Relaxed structures: Fm-3m Mg2Si(111) on P-421m BaS3(101)

6 cells of Mg2Si(111) on 2 of BaS3(101), with [1-21] along [10-1]; the film is strained by +3.7% and +2.4% in the plane and −1.2% along its normal. The learned potential PET-MAD placed the film on the substrate, for up to three pairs of terminations. DFT then relaxed up to 6 Å on each side of the interface, with the rest of the substrate held and the rest of the film rigid, and the same atoms of each slab alone.

The interface (24 Ba, 84 Mg, 72 S and 42 Si atoms), relaxed in r2SCAN+rVV10:
222
Lattice="0 8.0323 0 -13.7377 0 0 0 0 60.48" pbc="T T F"
S -9.108 2.552 7.536
S -2.24 2.552 7.536
Ba -10.295 7.825 8.37
Ba -3.426 7.825 8.37
S -11.452 4.747 8.803
S -4.583 4.747 8.803
S -13.682 7.42 8.836
S -6.813 7.42 8.836
S -8.08 5.816 9.114
S -1.211 5.816 9.114
S -10.237 3.094 9.182
S -3.368 3.094 9.182
Ba -6.928 2.901 9.863
Ba -0.059 2.901 9.863
S -12.546 7.954 10.497
S -5.677 7.954 10.497
S -9.065 0.553 11.189
S -2.197 0.553 11.189
Ba -10.315 5.653 11.715
Ba -3.446 5.653 11.715
S -11.548 2.691 12.423
S -4.679 2.691 12.423
S -6.878 5.264 12.45
S -0.009 5.264 12.45
S -10.327 1.046 12.765
S -3.458 1.046 12.765
S -8.1 3.614 12.774
S -1.231 3.614 12.774
Ba -6.869 0.601 13.493
Ba 0 0.601 13.493
S -12.507 5.719 14.05
S -5.638 5.719 14.05
S -9.072 6.453 14.717
S -2.204 6.453 14.717
Ba -10.303 3.538 15.274
Ba -3.434 3.538 15.274
S -11.534 0.525 15.993
S -4.665 0.525 15.993
S -6.869 3.091 16.012
S 0 3.091 16.012
S -8.1 1.456 16.334
S -1.231 1.456 16.334
S -10.303 6.923 16.315
S -3.434 6.923 16.315
Ba -6.869 6.475 17.054
Ba 0 6.475 17.054
S -12.507 3.561 17.61
S -5.638 3.561 17.61
S -9.072 4.294 18.278
S -2.204 4.294 18.278
Ba -10.303 1.38 18.834
Ba -3.434 1.38 18.834
S -6.869 0.932 19.573
S 0 0.932 19.573
S -11.534 6.399 19.554
S -4.665 6.399 19.554
S -10.303 4.765 19.876
S -3.434 4.765 19.876
S -8.1 7.33 19.895
S -1.231 7.33 19.895
Ba -6.869 4.317 20.615
Ba 0 4.317 20.615
S -12.507 1.403 21.171
S -5.638 1.403 21.171
S -9.072 2.136 21.839
S -2.204 2.136 21.839
Ba -10.303 7.254 22.395
Ba -3.434 7.254 22.395
S -4.691 4.24 23.056
S -13.736 6.826 23.113
S -6.887 6.839 23.081
S -11.542 4.202 23.194
S -8.124 5.197 23.315
S -3.459 2.607 23.416
S -1.247 5.192 23.365
S -10.303 2.558 23.455
Ba -0.028 2.143 24.298
Ba -6.888 2.258 24.259
S -12.486 7.22 24.732
S -5.641 7.28 24.707
S -9.073 7.923 25.388
S -2.144 7.939 25.551
Ba -3.467 5.011 25.839
Ba -10.105 4.859 25.944
S -0.497 4.348 26.541
S -6.821 4.608 26.493
S -4.487 2.097 26.825
S -11.597 1.841 26.884
S -10.252 0.234 27.058
S -3.431 0.326 27.128
S -7.915 2.977 27.272
Ba -6.824 7.877 27.585
Ba -13.657 7.282 27.774
S -0.682 3.1 28.342
S -11.344 5.21 28.776
S -3.747 5.169 28.947
Mg -3.128 2.657 29.022
Mg -12.006 2.717 29.277
Mg -7.489 2.998 29.722
Mg -9.76 6.837 30.011
Mg -5.111 6.764 30.457
Si -9.693 1.533 30.614
Si -5.234 1.456 30.573
Si -0.504 1.347 30.686
Si -7.476 5.551 30.674
Si -12.035 5.568 30.89
Si -2.792 5.595 30.919
Mg -0.609 3.894 31.393
Mg -2.91 0.468 31.501
Mg -0.548 6.868 31.483
Mg -7.516 0.213 31.593
Mg -11.876 0.386 31.563
Mg -5.052 3.99 31.608
Mg -9.768 4.107 31.651
Mg -9.7 1.438 33.416
Mg -5.189 1.385 33.394
Mg -0.55 1.448 33.407
Mg -7.434 5.478 33.378
Mg -2.956 5.38 33.542
Mg -11.955 5.375 33.563
Si -12.02 0.047 34.303
Si -7.445 0.085 34.337
Si -2.852 0.061 34.284
Si -5.186 4.059 34.345
Si -0.574 4.127 34.28
Si -9.708 4.079 34.367
Mg -12.021 2.752 35.227
Mg -7.441 2.752 35.227
Mg -2.862 2.752 35.227
Mg -9.731 6.768 35.227
Mg -5.152 6.768 35.227
Mg -0.572 6.768 35.227
Mg -12.021 0.075 37.055
Mg -7.442 0.075 37.055
Mg -2.862 0.075 37.055
Mg -9.731 4.091 37.055
Mg -5.152 4.091 37.055
Mg -0.573 4.091 37.055
Si -12.021 2.751 37.945
Si -7.441 2.751 37.945
Si -2.862 2.751 37.945
Si -9.731 6.768 37.945
Si -5.152 6.768 37.945
Si -0.573 6.768 37.945
Mg -9.731 1.413 38.834
Mg -5.152 1.413 38.834
Mg -0.572 1.413 38.834
Mg -12.021 5.429 38.834
Mg -7.441 5.429 38.834
Mg -2.862 5.429 38.834
Mg -12.021 2.753 40.663
Mg -7.442 2.753 40.663
Mg -2.862 2.753 40.663
Mg -9.731 6.769 40.663
Mg -5.152 6.769 40.663
Mg -0.573 6.769 40.663
Si -9.731 1.413 41.552
Si -5.152 1.413 41.552
Si -0.573 1.413 41.552
Si -12.021 5.429 41.552
Si -7.441 5.429 41.552
Si -2.862 5.429 41.552
Mg -12.021 0.074 42.442
Mg -7.441 0.074 42.442
Mg -2.862 0.074 42.442
Mg -9.731 4.09 42.442
Mg -5.152 4.09 42.442
Mg -0.572 4.09 42.442
Mg -9.731 1.414 44.27
Mg -5.152 1.414 44.27
Mg -0.573 1.414 44.27
Mg -12.021 5.43 44.27
Mg -7.442 5.43 44.27
Mg -2.862 5.43 44.27
Si -12.021 0.074 45.16
Si -7.441 0.074 45.16
Si -2.862 0.074 45.16
Si -9.731 4.09 45.16
Si -5.152 4.09 45.16
Si -0.573 4.09 45.16
Mg -12.021 2.752 46.049
Mg -7.441 2.752 46.049
Mg -2.862 2.752 46.049
Mg -9.731 6.768 46.049
Mg -5.152 6.768 46.049
Mg -0.572 6.768 46.049
Mg -12.021 0.075 47.877
Mg -7.442 0.075 47.877
Mg -2.862 0.075 47.877
Mg -9.731 4.091 47.877
Mg -5.152 4.091 47.877
Mg -0.573 4.091 47.877
Si -12.02 2.753 48.742
Si -7.441 2.753 48.742
Si -2.862 2.753 48.742
Si -9.731 6.769 48.742
Si -5.151 6.769 48.742
Si -0.572 6.769 48.742
Mg -9.729 1.415 49.662
Mg -5.15 1.415 49.662
Mg -0.571 1.415 49.662
Mg -12.019 5.431 49.662
Mg -7.44 5.431 49.662
Mg -2.861 5.431 49.662
Mg -12.022 2.757 51.438
Mg -7.443 2.757 51.438
Mg -2.863 2.757 51.438
Mg -9.732 6.773 51.438
Mg -5.153 6.773 51.438
Mg -0.574 6.773 51.438
Si -9.734 1.423 52.417
Si -5.155 1.423 52.417
Si -0.575 1.423 52.417
Si -12.023 5.439 52.417
Si -7.444 5.439 52.417
Si -2.865 5.439 52.417
Mg -12.023 0.086 53.02
Mg -7.443 0.086 53.02
Mg -2.864 0.086 53.02
Mg -9.733 4.102 53.02
Mg -5.154 4.102 53.02
Mg -0.575 4.102 53.02

The strained slab of Fm-3m Mg2Si(111) alone (84 Mg and 42 Si atoms), relaxed in r2SCAN+rVV10:
126
Lattice="0 8.0323 0 -13.7377 0 0 0 0 36" pbc="T T F"
Mg -11.995 2.77 6.534
Mg -7.414 2.769 6.533
Mg -2.834 2.769 6.534
Mg -9.704 6.785 6.535
Mg -5.125 6.785 6.534
Mg -0.545 6.785 6.533
Si -9.702 1.434 7.132
Si -5.124 1.433 7.132
Si -0.543 1.435 7.132
Si -11.991 5.449 7.131
Si -7.413 5.45 7.131
Si -2.833 5.449 7.132
Mg -11.991 0.099 8.113
Mg -7.412 0.101 8.113
Mg -2.831 0.099 8.113
Mg -9.7 4.115 8.114
Mg -5.122 4.114 8.114
Mg -0.542 4.117 8.114
Mg -9.702 1.443 9.89
Mg -5.122 1.443 9.89
Mg -0.543 1.444 9.889
Mg -11.99 5.459 9.89
Mg -7.412 5.46 9.89
Mg -2.833 5.459 9.89
Si -11.991 0.105 10.805
Si -7.412 0.105 10.805
Si -2.833 0.104 10.805
Si -9.701 4.122 10.806
Si -5.124 4.122 10.805
Si -0.543 4.123 10.805
Mg -11.991 2.783 11.673
Mg -7.412 2.783 11.673
Mg -2.833 2.783 11.673
Mg -9.701 6.799 11.673
Mg -5.122 6.799 11.673
Mg -0.543 6.799 11.673
Mg -11.991 0.107 13.502
Mg -7.412 0.107 13.502
Mg -2.833 0.107 13.502
Mg -9.702 4.123 13.502
Mg -5.122 4.123 13.502
Mg -0.543 4.123 13.502
Si -11.991 2.783 14.391
Si -7.412 2.783 14.391
Si -2.833 2.783 14.391
Si -9.701 6.799 14.391
Si -5.122 6.799 14.391
Si -0.543 6.799 14.391
Mg -9.701 1.444 15.281
Mg -5.122 1.444 15.281
Mg -0.543 1.444 15.281
Mg -11.991 5.46 15.281
Mg -7.412 5.46 15.281
Mg -2.833 5.46 15.281
Mg -11.991 2.784 17.109
Mg -7.412 2.784 17.109
Mg -2.833 2.784 17.109
Mg -9.702 6.8 17.109
Mg -5.122 6.8 17.109
Mg -0.543 6.8 17.109
Si -9.701 1.444 17.998
Si -5.122 1.444 17.998
Si -0.543 1.444 17.998
Si -11.991 5.46 17.998
Si -7.412 5.46 17.998
Si -2.833 5.46 17.998
Mg -11.991 0.105 18.888
Mg -7.412 0.105 18.888
Mg -2.833 0.105 18.888
Mg -9.701 4.122 18.888
Mg -5.122 4.122 18.888
Mg -0.543 4.122 18.888
Mg -9.702 1.445 20.716
Mg -5.122 1.445 20.716
Mg -0.543 1.445 20.716
Mg -11.991 5.462 20.716
Mg -7.412 5.462 20.716
Mg -2.833 5.462 20.716
Si -11.991 0.105 21.606
Si -7.412 0.105 21.606
Si -2.833 0.105 21.606
Si -9.701 4.121 21.606
Si -5.122 4.121 21.606
Si -0.543 4.121 21.606
Mg -11.991 2.783 22.495
Mg -7.412 2.783 22.495
Mg -2.833 2.783 22.495
Mg -9.701 6.799 22.495
Mg -5.122 6.799 22.495
Mg -0.543 6.799 22.495
Mg -11.991 0.107 24.324
Mg -7.412 0.107 24.324
Mg -2.833 0.107 24.324
Mg -9.702 4.123 24.324
Mg -5.122 4.123 24.324
Mg -0.543 4.123 24.324
Si -11.991 2.784 25.189
Si -7.411 2.784 25.189
Si -2.832 2.784 25.189
Si -9.701 6.801 25.189
Si -5.122 6.801 25.189
Si -0.542 6.801 25.189
Mg -9.7 1.446 26.108
Mg -5.121 1.446 26.108
Mg -0.541 1.446 26.108
Mg -11.989 5.463 26.108
Mg -7.41 5.463 26.108
Mg -2.831 5.463 26.108
Mg -11.992 2.788 27.884
Mg -7.413 2.788 27.884
Mg -2.834 2.788 27.884
Mg -9.703 6.804 27.884
Mg -5.123 6.804 27.884
Mg -0.544 6.804 27.884
Si -9.704 1.454 28.863
Si -5.125 1.454 28.863
Si -0.546 1.454 28.863
Si -11.994 5.47 28.863
Si -7.414 5.47 28.863
Si -2.835 5.47 28.863
Mg -11.993 0.117 29.467
Mg -7.414 0.117 29.467
Mg -2.835 0.117 29.467
Mg -9.703 4.134 29.467
Mg -5.124 4.134 29.467
Mg -0.545 4.134 29.467
